Relaxed structures from a DFT study of the Σ9 (771)/(-5-57)[1-10] asymmetric tilt grain boundary in diamond-cubic Ge

They can include metastable forms and reference structures, such as a clean host or a free molecule. Learned potentials proposed many of the starting structures, and made any amorphous part.

One form of the boundary (Ge230), relaxed in r2SCAN:
230
Lattice="8.028 0 0.0004 -2.007 19.9694 -0.0097 -1.9911 -1.7538 33.0812" pbc="T T T"
Ge 1.008 17.841 0.292
Ge 5.013 17.847 0.256
Ge 3.015 16.443 0.456
Ge -1.009 16.467 0.56
Ge -0.996 10.762 0.943
Ge 3.003 10.781 0.939
Ge 0.991 12.222 0.874
Ge 5.029 12.188 0.912
Ge 1.001 6.534 1.2
Ge 7.061 5.105 1.328
Ge 5.02 6.474 1.25
Ge 2.975 5.121 1.403
Ge 1.002 0.959 1.907
Ge 5.019 1 1.874
Ge 1.016 19.553 2.026
Ge 5.005 19.552 2.001
Ge 3.011 15.194 2.585
Ge 0.983 13.833 2.781
Ge 5.037 13.829 2.792
Ge -1.007 15.295 2.778
Ge -0.997 9.422 2.977
Ge 3.006 9.441 2.963
Ge 1.015 8.042 3.127
Ge 5.01 8.046 3.124
Ge 7.092 3.97 3.534
Ge 5.023 2.71 3.626
Ge 2.95 3.966 3.587
Ge 1.003 2.454 3.849
Ge 4.966 18.378 4.127
Ge 1.049 18.388 4.158
Ge 3.007 16.905 4.319
Ge -1.01 17.117 4.56
Ge -1.001 11.025 4.765
Ge 3.011 11.029 4.767
Ge 1.004 12.431 4.795
Ge 5.019 12.425 4.801
Ge 1.03 6.919 5.326
Ge 4.999 6.909 5.315
Ge 7.037 5.542 5.435
Ge 3.008 5.462 5.537
Ge 5.034 1.568 5.728
Ge 6.829 -0.052 6.014
Ge 3.226 -0.038 6.046
Ge 1.006 1.183 6.058
Ge 3.001 16.429 6.728
Ge -1.002 9.948 6.945
Ge 3.011 9.993 6.961
Ge 1.017 8.604 7.121
Ge 5.009 8.598 7.114
Ge -1.035 16.915 7.122
Ge 0.956 13.173 7.163
Ge 5.057 13.157 7.167
Ge 3.03 18.754 7.373
Ge 7.04 4.311 7.569
Ge 3.017 4.204 7.725
Ge 0.944 15.546 7.696
Ge 5.044 15.52 7.707
Ge 5.086 2.865 7.829
Ge 0.956 2.837 7.867
Ge 3.005 12.153 8.131
Ge -1.002 12.064 8.158
Ge 1.016 7.396 9.217
Ge 5.022 7.388 9.208
Ge -1.094 18.802 9.232
Ge -0.99 5.98 9.351
Ge 3.017 5.969 9.402
Ge 0.31 1.311 9.73
Ge 3.059 19.106 9.726
Ge 5.749 1.491 9.849
Ge 1.035 15.707 10.13
Ge 4.969 15.59 10.151
Ge 0.942 18.137 10.525
Ge -0.993 12.229 10.594
Ge 2.995 12.21 10.576
Ge 5.044 17.964 10.591
Ge -0.989 14.648 11.079
Ge 2.979 14.598 11.125
Ge 1.007 8.712 11.311
Ge 5.018 8.714 11.301
Ge 1.003 11.16 11.532
Ge 5.016 11.175 11.52
Ge -0.994 5.435 11.746
Ge 3.016 5.433 11.789
Ge 0.979 1.88 12.128
Ge 5.11 1.987 12.214
Ge -1 7.807 12.382
Ge 3.013 7.815 12.401
Ge 1.001 4.321 12.632
Ge 5.039 4.388 12.696
Ge 0.97 18.498 12.942
Ge 5.045 18.489 12.988
Ge 3.039 0.968 13.169
Ge -0.967 0.956 13.328
Ge -0.996 15.049 13.511
Ge 3.007 15.042 13.528
Ge 2.995 17.47 13.917
Ge 1.013 11.607 13.971
Ge 5.02 11.602 13.961
Ge -0.992 17.465 13.988
Ge 1.004 14.02 14.504
Ge 5.024 14.017 14.484
Ge -0.996 8.209 14.755
Ge 3.02 8.219 14.774
Ge -0.997 10.642 14.995
Ge 3.018 10.656 15.02
Ge 1.009 4.727 15.096
Ge 5.034 4.763 15.135
Ge 3.022 1.366 15.642
Ge 1.01 7.132 15.652
Ge 5.029 7.155 15.682
Ge -0.977 1.345 15.752
Ge 3.023 3.773 16.135
Ge -0.991 3.77 16.161
Ge -0.981 17.867 16.408
Ge 2.986 17.865 16.356
Ge 1.046 0.334 16.725
Ge 5.012 0.333 16.673
Ge 1.008 14.427 16.946
Ge 5.023 14.43 16.919
Ge 5.008 16.854 17.328
Ge -0.998 11.045 17.399
Ge 3.021 11.068 17.428
Ge 1.01 16.834 17.438
Ge -1.003 13.437 17.946
Ge 3.023 13.473 17.984
Ge 1.013 7.543 18.06
Ge 5.029 7.558 18.085
Ge 1.012 9.981 18.306
Ge 5.028 9.991 18.325
Ge -0.992 4.183 18.597
Ge 3.027 4.179 18.577
Ge 5.023 0.735 19.092
Ge -0.988 6.597 19.12
Ge 3.019 6.593 19.109
Ge 1.036 0.73 19.164
Ge 1.024 3.158 19.552
Ge 5.027 3.151 19.57
Ge 4.998 17.243 19.752
Ge 0.993 17.232 19.911
Ge -1.014 -0.289 20.093
Ge 3.061 -0.299 20.139
Ge -1.008 13.812 20.385
Ge 3.03 13.879 20.448
Ge 1.019 10.385 20.68
Ge 5.032 10.393 20.699
Ge -1.079 16.212 20.866
Ge 3.053 16.32 20.952
Ge 1.015 12.767 21.292
Ge 5.025 12.765 21.335
Ge 3.028 7.039 21.549
Ge -0.985 7.025 21.561
Ge -0.986 9.486 21.78
Ge 3.025 9.487 21.77
Ge 1.053 3.601 21.955
Ge 5.02 3.552 22.001
Ge -1.012 0.236 22.489
Ge 1.036 5.99 22.504
Ge 5.025 5.971 22.487
Ge 3.09 0.063 22.555
Ge -0.937 2.61 22.929
Ge 2.996 2.493 22.95
Ge -1.718 16.709 23.231
Ge 0.972 -0.907 23.355
Ge 3.722 16.889 23.35
Ge 1.015 12.231 23.679
Ge 5.022 12.22 23.729
Ge 5.126 -0.602 23.848
Ge -0.99 10.812 23.872
Ge 3.016 10.804 23.864
Ge 1.027 6.047 24.949
Ge 5.034 6.136 24.922
Ge 3.076 15.362 25.213
Ge -1.054 15.335 25.252
Ge -1.012 2.679 25.373
Ge 3.087 2.654 25.384
Ge 1.015 13.996 25.356
Ge -3.009 13.889 25.511
Ge 1.002 -0.554 25.707
Ge -1.026 5.043 25.913
Ge 3.076 5.027 25.917
Ge 5.067 1.285 25.958
Ge -0.977 9.602 25.966
Ge 3.014 9.596 25.96
Ge 1.02 8.207 26.12
Ge 5.033 8.252 26.135
Ge 1.03 1.77 26.352
Ge 3.025 17.017 27.022
Ge 0.806 18.237 27.034
Ge -2.797 18.252 27.067
Ge -1.003 16.632 27.352
Ge 1.023 12.738 27.543
Ge -3.006 12.658 27.646
Ge -0.967 11.291 27.765
Ge 3.001 11.28 27.754
Ge -0.988 5.774 28.28
Ge 3.028 5.769 28.286
Ge 1.02 7.17 28.314
Ge 5.032 7.175 28.316
Ge 5.042 1.083 28.521
Ge 1.024 1.295 28.761
Ge 2.982 -0.188 28.922
Ge -0.935 -0.179 28.954
Ge 3.028 15.745 29.231
Ge -3.06 14.23 29.547
Ge 1.081 14.234 29.493
Ge -0.992 15.49 29.454
Ge -0.978 10.154 29.956
Ge 3.017 10.158 29.954
Ge 1.025 8.759 30.118
Ge 5.029 8.778 30.103
Ge 5.038 2.905 30.302
Ge -1.005 4.371 30.288
Ge 3.049 4.367 30.299
Ge 1.02 3.006 30.496
Ge -0.973 -1.353 31.08
Ge 3.016 -1.354 31.054
Ge -0.987 17.2 31.207
Ge 3.03 17.241 31.173
Ge 1.056 13.079 31.678
Ge -0.989 11.726 31.83
Ge -3.029 13.095 31.752
Ge 3.03 11.666 31.88
Ge 1.028 7.419 32.141
Ge 5.028 7.438 32.137
Ge -0.997 6.012 32.169
Ge 3.041 5.977 32.206
Ge 5.04 1.732 32.521
Ge 1.016 1.757 32.624
Ge -0.981 0.352 32.824
Ge 3.023 0.358 32.788

One form of the boundary (Ge232), relaxed in r2SCAN:
232
Lattice="8.028 0 0.0007 -2.007 19.9694 -0.0137 -2.0036 -1.5367 33.2884" pbc="T T T"
Ge 1.003 17.862 0.278
Ge 5.018 17.858 0.27
Ge -1.002 16.453 0.461
Ge 3.01 16.453 0.455
Ge 3.012 10.762 0.944
Ge 1.003 12.177 0.891
Ge 5.02 12.179 0.893
Ge -1.002 10.753 0.951
Ge 1.002 6.529 1.226
Ge 5.014 6.531 1.228
Ge 3.009 5.141 1.386
Ge 7.021 5.145 1.373
Ge 1.005 0.99 1.914
Ge 5.02 0.989 1.908
Ge 5.02 19.551 2.045
Ge 1.006 19.553 2.058
Ge -1.003 15.2 2.593
Ge 3.01 15.199 2.588
Ge 1.003 13.799 2.773
Ge 5.019 13.8 2.776
Ge -1.001 9.426 2.996
Ge 3.011 9.444 2.984
Ge 1.016 8.049 3.145
Ge 5.008 8.052 3.147
Ge 3.011 4.024 3.582
Ge 7.023 4.035 3.562
Ge 0.999 2.655 3.727
Ge 5.021 2.652 3.723
Ge 5.018 18.32 4.149
Ge 1.004 18.328 4.169
Ge -1.003 16.909 4.339
Ge 3.011 16.909 4.336
Ge -0.999 11.023 4.796
Ge 3.012 11.027 4.795
Ge 1.005 12.431 4.827
Ge 5.02 12.425 4.826
Ge 1.023 6.923 5.346
Ge 5 6.925 5.347
Ge 7.025 5.561 5.486
Ge 3.013 5.487 5.564
Ge 1.001 1.452 5.876
Ge 5.025 1.452 5.875
Ge 7.026 -0.179 6.123
Ge 3.013 -0.171 6.153
Ge -1.004 16.404 6.746
Ge 3.019 16.402 6.743
Ge -1 9.945 6.983
Ge 3.01 9.952 6.982
Ge 1.009 8.587 7.156
Ge 5.015 8.592 7.155
Ge 1.003 13.092 7.226
Ge 5.019 13.081 7.225
Ge -1.012 18.729 7.422
Ge 3.026 18.727 7.421
Ge 7.028 4.374 7.642
Ge 1.007 15.45 7.714
Ge 5.021 15.433 7.721
Ge 3.014 4.268 7.778
Ge 0.95 2.907 7.898
Ge 5.077 2.908 7.897
Ge -1 12.055 8.209
Ge 3.008 12.06 8.209
Ge 1.01 7.439 9.29
Ge 5.018 7.444 9.29
Ge -1.001 6.028 9.451
Ge 3.016 6.018 9.488
Ge -1.081 19.202 9.779
Ge 3.085 19.203 9.778
Ge 0.29 1.611 9.958
Ge 5.732 1.612 9.958
Ge 1.002 15.824 10.148
Ge 5.016 15.702 10.17
Ge -0.99 12.295 10.649
Ge 2.995 12.298 10.648
Ge 5.016 18.066 10.744
Ge 1.003 18.252 10.69
Ge -0.981 14.724 11.134
Ge 2.985 14.726 11.135
Ge 1.005 8.793 11.375
Ge 5.011 8.809 11.369
Ge 1.004 11.245 11.616
Ge 5.016 11.272 11.605
Ge -1.004 5.529 11.862
Ge 3.015 5.522 11.893
Ge 0.949 2.085 12.318
Ge 5.076 2.082 12.32
Ge -1.009 7.909 12.462
Ge 3.012 7.905 12.476
Ge 0.996 4.485 12.818
Ge 5.031 4.48 12.82
Ge 1.004 18.597 13.093
Ge 5.018 18.582 13.13
Ge 3.013 1.081 13.28
Ge 7.028 1.065 13.437
Ge -0.996 15.145 13.571
Ge 3.005 15.146 13.571
Ge 5.019 11.699 14.049
Ge 1.006 11.697 14.058
Ge -0.989 17.559 14.077
Ge 2.998 17.561 14.078
Ge 5.019 14.119 14.545
Ge 1.006 14.117 14.562
Ge -1.002 8.312 14.844
Ge 3.014 8.31 14.855
Ge -1.003 10.743 15.096
Ge 3.015 10.742 15.1
Ge 1.001 4.865 15.263
Ge 5.026 4.865 15.264
Ge 3.014 1.48 15.745
Ge 1.003 7.263 15.78
Ge 5.024 7.263 15.783
Ge -1 1.455 15.855
Ge -0.999 3.876 16.3
Ge 3.014 3.882 16.277
Ge -0.977 17.966 16.498
Ge 2.988 17.967 16.499
Ge 1.032 0.443 16.789
Ge 4.997 0.444 16.79
Ge 1.006 14.528 17.011
Ge 5.02 14.535 16.988
Ge 5.02 16.955 17.432
Ge -1.004 11.148 17.504
Ge 3.018 11.148 17.507
Ge 1.007 16.931 17.542
Ge -1.006 13.545 18.023
Ge 3.019 13.545 18.025
Ge 1.005 7.669 18.187
Ge 5.023 7.667 18.191
Ge 1.006 10.1 18.433
Ge 5.023 10.098 18.444
Ge -0.999 4.291 18.743
Ge 3.015 4.293 18.725
Ge 1.022 0.849 19.209
Ge 5.009 0.851 19.21
Ge -0.998 6.711 19.239
Ge 3.014 6.713 19.23
Ge 1.015 3.264 19.716
Ge 5.016 3.265 19.717
Ge -3.008 17.345 19.85
Ge 1.008 17.33 20.008
Ge -0.998 -0.172 20.158
Ge 3.016 -0.187 20.195
Ge -1.011 13.93 20.468
Ge 3.024 13.925 20.47
Ge 1.008 10.505 20.811
Ge 5.029 10.501 20.825
Ge -1.056 16.328 20.968
Ge 3.071 16.325 20.969
Ge 1.005 12.889 21.395
Ge 5.024 12.881 21.425
Ge -0.996 7.138 21.683
Ge 3.016 7.165 21.672
Ge -0.991 9.601 21.919
Ge 3.015 9.618 21.913
Ge 1.036 3.684 22.152
Ge 5.001 3.686 22.153
Ge -0.996 0.344 22.543
Ge 3.018 0.158 22.597
Ge 1.025 6.112 22.64
Ge 5.011 6.115 22.639
Ge 3.019 2.586 23.14
Ge -0.996 2.708 23.117
Ge -1.712 16.799 23.33
Ge 3.73 16.799 23.329
Ge 0.935 -0.793 23.51
Ge 5.101 -0.791 23.509
Ge 1.004 12.393 23.799
Ge 5.021 12.382 23.837
Ge -0.998 10.966 23.998
Ge 3.01 10.971 23.997
Ge 1.013 6.35 25.079
Ge 5.021 6.356 25.078
Ge -1.057 15.503 25.391
Ge 3.07 15.503 25.389
Ge 1.006 14.142 25.51
Ge -1.001 2.978 25.567
Ge 3.014 2.96 25.574
Ge -3.008 14.037 25.645
Ge 0.995 -0.317 25.867
Ge 5.032 -0.319 25.866
Ge -0.999 5.329 26.063
Ge 3.017 5.318 26.061
Ge -0.994 9.818 26.132
Ge 3.011 9.823 26.132
Ge 1.01 8.458 26.305
Ge 5.02 8.466 26.305
Ge 1.001 2.009 26.545
Ge 5.024 2.006 26.542
Ge 1.008 18.581 27.134
Ge -3.006 18.589 27.164
Ge -1.005 16.958 27.413
Ge 3.019 16.958 27.411
Ge 1.008 12.923 27.724
Ge -3.005 12.849 27.802
Ge -0.98 11.485 27.94
Ge 2.997 11.488 27.942
Ge -1 5.985 28.461
Ge 3.015 5.979 28.46
Ge 1.009 7.383 28.493
Ge 5.019 7.387 28.491
Ge 5.023 1.501 28.948
Ge 1.009 1.501 28.952
Ge -0.998 0.09 29.139
Ge 3.016 0.082 29.119
Ge -1.001 15.758 29.565
Ge 3.022 15.756 29.561
Ge -3.003 14.375 29.726
Ge 1.009 14.386 29.705
Ge -0.988 10.358 30.14
Ge 3.004 10.361 30.142
Ge 1.009 8.966 30.304
Ge 5.021 8.984 30.291
Ge -0.998 4.61 30.511
Ge 3.017 4.611 30.515
Ge 1.01 3.211 30.699
Ge 5.023 3.21 30.695
Ge -1 -1.14 31.242
Ge 3.014 -1.143 31.23
Ge -1 17.421 31.379
Ge 3.016 17.42 31.374
Ge -3.001 13.265 31.914
Ge 1.012 13.269 31.901
Ge -0.994 11.879 32.06
Ge 3.018 11.882 32.062
Ge 1.008 7.648 32.343
Ge 5.023 7.657 32.336
Ge -0.999 6.232 32.395
Ge 3.017 6.233 32.397
Ge 1.01 1.957 32.832
Ge 5.023 1.957 32.826
Ge 3.017 0.549 33.01
Ge -0.998 0.552 33.018

One form of the boundary (Ge230), relaxed in r2SCAN:
230
Lattice="8.028 0 0.0005 -2.007 19.9694 -0.0098 -2.0645 -1.8391 33.109" pbc="T T T"
Ge 5.004 17.828 0.192
Ge 1.017 17.852 0.36
Ge 3.011 16.44 0.523
Ge -1.003 16.462 0.491
Ge -1.005 10.768 0.945
Ge 3.01 10.779 0.937
Ge 0.996 12.207 0.885
Ge 5.023 12.209 0.906
Ge 0.996 6.493 1.207
Ge 5.026 6.511 1.238
Ge 3.016 5.128 1.347
Ge 7.021 5.097 1.387
Ge 5.002 0.97 1.828
Ge 1.02 0.98 1.947
Ge 5.02 19.569 1.871
Ge 1.008 19.538 2.164
Ge 3.015 15.234 2.687
Ge -1.01 15.253 2.67
Ge 0.997 13.835 2.776
Ge 5.021 13.821 2.817
Ge -0.997 9.429 2.972
Ge 2.999 9.437 2.962
Ge 1.005 8.038 3.101
Ge 5.013 8.055 3.138
Ge 3.018 3.994 3.532
Ge 7.023 3.944 3.585
Ge 4.992 2.573 3.692
Ge 1.037 2.59 3.78
Ge 5.014 18.387 3.947
Ge -1.05 16.993 4.444
Ge 3.056 16.985 4.442
Ge 1.01 18.346 4.357
Ge -0.985 11.019 4.772
Ge 2.983 11.024 4.764
Ge 5.015 12.382 4.81
Ge 0.997 12.462 4.806
Ge 1.007 6.899 5.285
Ge 5.012 6.93 5.338
Ge 3.009 5.499 5.481
Ge 7.026 5.516 5.474
Ge 7.034 0.093 5.682
Ge 1.057 1.382 5.913
Ge 4.988 1.399 5.851
Ge 3.037 -0.038 6.328
Ge 2.961 9.954 6.946
Ge -1.225 16.671 6.905
Ge 3.216 16.68 6.892
Ge -0.969 9.954 6.957
Ge 0.997 8.546 7.1
Ge 5.009 8.632 7.133
Ge 5.006 12.952 7.213
Ge 0.994 13.307 7.155
Ge 5.021 18.464 7.433
Ge 2.99 4.248 7.639
Ge 7.048 4.3 7.635
Ge 4.998 15.257 7.71
Ge 0.999 15.754 7.71
Ge 5.052 2.928 7.774
Ge 0.971 2.836 7.88
Ge -0.945 12.085 8.16
Ge 2.93 12.074 8.162
Ge 3.086 -0.153 8.999
Ge 0.996 7.381 9.218
Ge 5.004 7.395 9.215
Ge 6.987 -0.181 9.448
Ge -1.015 5.983 9.382
Ge 3.002 5.964 9.373
Ge 5.011 1.301 9.619
Ge 1.049 1.131 9.739
Ge 4.935 15.649 10.14
Ge 1.033 15.691 10.153
Ge 2.974 12.148 10.607
Ge -1.013 12.267 10.597
Ge 1.708 17.994 10.631
Ge 4.267 17.926 10.819
Ge 2.98 14.535 11.116
Ge -1.029 14.705 11.109
Ge 0.968 8.698 11.314
Ge 5.006 8.694 11.321
Ge 5.016 11.154 11.531
Ge 0.959 11.151 11.562
Ge -1.022 5.396 11.76
Ge 2.991 5.411 11.762
Ge 4.995 1.886 12.098
Ge 1.005 1.842 12.176
Ge -1.023 7.769 12.402
Ge 2.984 7.796 12.396
Ge 0.986 4.289 12.634
Ge 4.997 4.307 12.639
Ge 1.02 18.468 12.962
Ge 4.908 18.409 13.102
Ge 3.031 0.928 13.242
Ge 6.979 0.901 13.23
Ge -1.027 15.004 13.54
Ge 2.97 15.013 13.544
Ge -1.022 17.422 13.919
Ge 0.975 11.567 14.001
Ge 4.994 11.572 13.981
Ge 2.932 17.415 14.124
Ge 0.975 13.975 14.525
Ge 4.983 13.985 14.513
Ge -1.026 8.177 14.775
Ge 2.984 8.177 14.777
Ge -1.033 10.613 15.035
Ge 2.987 10.614 15.031
Ge 0.981 4.685 15.099
Ge 4.999 4.699 15.1
Ge -1.046 1.312 15.681
Ge 3.031 1.321 15.667
Ge 0.977 7.089 15.666
Ge 4.996 7.098 15.663
Ge -1.03 3.724 16.149
Ge 2.996 3.73 16.141
Ge -1.031 17.832 16.359
Ge 2.951 17.807 16.518
Ge 1.008 0.307 16.591
Ge 4.989 0.282 16.75
Ge 0.963 14.385 16.968
Ge 4.988 14.39 16.959
Ge -1.037 11.016 17.446
Ge 2.981 11.025 17.442
Ge 0.927 16.793 17.441
Ge 5.005 16.802 17.427
Ge -1.04 13.415 18.008
Ge 2.978 13.43 18.009
Ge 0.971 7.5 18.077
Ge 4.991 7.501 18.073
Ge 0.974 9.938 18.331
Ge 4.984 9.937 18.333
Ge -1.024 4.129 18.595
Ge 2.983 4.139 18.583
Ge 1.027 0.699 18.985
Ge -1.035 6.542 19.128
Ge 2.984 6.548 19.107
Ge 4.98 0.692 19.189
Ge 0.989 3.101 19.564
Ge 4.986 3.11 19.568
Ge -3.02 17.213 19.878
Ge 0.928 17.187 19.866
Ge -0.949 -0.295 20.006
Ge 2.938 -0.354 20.146
Ge -1.039 13.807 20.469
Ge 2.973 13.825 20.475
Ge 0.975 10.319 20.712
Ge 4.982 10.345 20.706
Ge 2.953 16.272 20.932
Ge -1.036 16.228 21.01
Ge 0.967 12.704 21.346
Ge 4.981 12.719 21.348
Ge 3 6.964 21.546
Ge -1.057 6.96 21.577
Ge -1.047 9.421 21.788
Ge 2.99 9.416 21.794
Ge 4.988 3.409 21.999
Ge 0.979 3.579 21.992
Ge -0.308 0.189 22.289
Ge 2.251 0.121 22.477
Ge 4.972 5.847 22.511
Ge 0.985 5.966 22.501
Ge 2.926 2.423 22.955
Ge -0.977 2.466 22.968
Ge 2.91 16.983 23.369
Ge -1.053 16.814 23.489
Ge 4.974 12.132 23.726
Ge 0.956 12.151 23.735
Ge -3.029 18.296 23.661
Ge -1.045 10.72 23.893
Ge 2.963 10.733 23.891
Ge 0.873 18.267 24.109
Ge 1.029 6.04 24.946
Ge 4.904 6.029 24.948
Ge 2.987 15.278 25.228
Ge -1.093 15.186 25.334
Ge 2.96 2.36 25.398
Ge -1.039 2.858 25.399
Ge -3.089 13.814 25.473
Ge 0.969 13.867 25.469
Ge -1.062 -0.349 25.675
Ge -1.047 5.162 25.895
Ge 2.965 4.807 25.953
Ge -1.05 9.483 25.976
Ge 2.962 9.569 26.008
Ge 0.743 1.435 26.216
Ge 5.184 1.443 26.203
Ge 0.998 8.161 26.163
Ge 4.927 8.161 26.151
Ge 0.922 18.152 26.78
Ge 2.902 16.732 27.195
Ge -1.029 16.715 27.257
Ge -3.075 18.022 27.426
Ge -3.067 12.598 27.634
Ge 0.95 12.615 27.627
Ge -1.053 11.185 27.77
Ge 2.952 11.215 27.823
Ge -1.056 5.733 28.298
Ge 2.962 5.652 28.302
Ge 0.976 7.09 28.344
Ge 4.944 7.095 28.336
Ge 0.903 1.129 28.666
Ge 5.008 1.121 28.664
Ge 2.949 -0.232 28.751
Ge -1.055 -0.272 29.161
Ge 2.921 15.525 29.328
Ge -1.034 15.541 29.416
Ge -3.065 14.171 29.524
Ge 0.941 14.12 29.577
Ge -1.054 10.059 29.97
Ge 2.954 10.076 30.007
Ge 0.959 8.678 30.146
Ge 4.956 8.686 30.136
Ge -1.062 4.293 30.291
Ge 2.962 4.279 30.332
Ge 0.944 2.88 30.422
Ge 4.969 2.861 30.439
Ge 2.95 -1.424 30.944
Ge -1.061 -1.455 31.237
Ge 2.939 17.134 31.162
Ge -1.043 17.144 31.28
Ge -3.062 13.018 31.721
Ge 0.942 12.987 31.761
Ge -1.067 11.603 31.87
Ge 2.962 11.621 31.902
Ge -1.064 5.906 32.202
Ge 2.962 5.907 32.223
Ge 0.948 7.336 32.172
Ge 4.963 7.346 32.163
Ge 0.947 1.674 32.585
Ge 4.962 1.653 32.617
Ge 2.942 0.262 32.748
Ge -1.045 0.286 32.916

One form of the boundary (Ge116), relaxed in r2SCAN:
116
Lattice="4.014 0 0 -2.007 19.9694 0 1.5484 7.5521 33.3392" pbc="T T T"
Ge 2.026 7.854 0.271
Ge 0.023 6.445 0.522
Ge 0.008 0.849 0.915
Ge 2.017 2.251 0.881
Ge -0.008 16.533 1.245
Ge 1.994 15.124 1.316
Ge -0.024 10.845 1.888
Ge 1.982 9.436 2.13
Ge 0.028 5.235 2.684
Ge 2.05 3.805 2.819
Ge 0.003 18.255 3.023
Ge 2.02 19.64 3.036
Ge 1.988 13.851 3.385
Ge -0.032 12.486 3.69
Ge 1.941 8.248 4.343
Ge -0.055 6.807 4.578
Ge 2.119 2.569 4.983
Ge 2.005 15.612 5.012
Ge 0.025 16.967 5.044
Ge 2.152 21.099 5.054
Ge -0.148 11.368 5.894
Ge 1.867 9.974 6.11
Ge -0.057 5.554 6.766
Ge 1.966 4.092 6.958
Ge 1.707 14.583 7.123
Ge 0.418 18.225 7.118
Ge 2.342 19.678 7.112
Ge -0.291 13.249 7.458
Ge 1.848 8.805 8.262
Ge -0.15 7.363 8.442
Ge 1.388 16.456 8.692
Ge 1.959 2.61 9.023
Ge 1.976 21.097 9.097
Ge -0.372 13.442 9.867
Ge -0.545 15.911 10.012
Ge 1.756 10.071 10.424
Ge 3.807 6.886 10.85
Ge 1.66 12.475 10.793
Ge 1.859 3.502 11.345
Ge 3.769 9.213 11.52
Ge 1.846 20.177 11.502
Ge 1.802 5.886 11.779
Ge -0.297 16.596 12.335
Ge 1.849 22.489 12.357
Ge -0.182 19.082 12.492
Ge 1.759 13.084 13.152
Ge 1.722 15.565 13.348
Ge 3.777 9.7 13.898
Ge 1.783 6.298 14.225
Ge 3.774 12.125 14.185
Ge 1.805 22.865 14.772
Ge 1.769 8.677 14.865
Ge -0.204 19.438 14.995
Ge 3.787 5.309 15.22
Ge -0.206 21.809 15.687
Ge 1.755 15.983 15.759
Ge 1.796 18.433 16.028
Ge 3.799 12.541 16.572
Ge -0.244 14.981 16.767
Ge 1.759 9.088 17.311
Ge 1.8 11.538 17.58
Ge 3.762 5.712 17.652
Ge -0.232 22.212 18.119
Ge 3.76 8.083 18.344
Ge 1.786 18.845 18.474
Ge 1.75 4.656 18.567
Ge 1.773 21.224 19.114
Ge -0.219 15.397 19.154
Ge -0.222 17.821 19.441
Ge 1.833 11.956 19.991
Ge 1.797 14.437 20.187
Ge 3.737 8.439 20.847
Ge 1.706 5.032 20.982
Ge 3.852 10.925 21.004
Ge 1.754 21.636 21.56
Ge 1.709 7.345 21.837
Ge -0.214 18.309 21.819
Ge 1.697 24.019 21.994
Ge 1.896 15.047 22.546
Ge -0.251 20.636 22.489
Ge 1.8 17.45 22.915
Ge 4.101 11.61 23.327
Ge 3.927 14.079 23.472
Ge 1.579 6.425 24.242
Ge 1.597 24.911 24.316
Ge 2.168 11.066 24.647
Ge 3.706 20.159 24.897
Ge 1.707 18.717 25.077
Ge 3.846 14.272 25.882
Ge 1.213 7.843 26.227
Ge 3.138 9.297 26.221
Ge 1.848 12.939 26.216
Ge 1.589 23.429 26.382
Ge 3.612 21.968 26.573
Ge 1.688 17.548 27.229
Ge 3.704 16.153 27.445
Ge 1.403 6.423 28.285
Ge 3.531 10.554 28.295
Ge 1.55 11.909 28.327
Ge 1.437 24.952 28.356
Ge 3.61 20.714 28.761
Ge 1.614 19.274 28.997
Ge 3.587 15.035 29.649
Ge 1.568 13.67 29.954
Ge 1.535 7.882 30.303
Ge 3.552 9.267 30.316
Ge 1.505 23.716 30.52
Ge 3.527 22.287 30.655
Ge 1.573 18.086 31.209
Ge 3.579 16.676 31.451
Ge 1.561 12.397 32.023
Ge 3.564 10.989 32.094
Ge 3.547 26.673 32.425
Ge 1.538 25.27 32.459
Ge 3.533 21.076 32.817
Ge 1.529 19.668 33.068
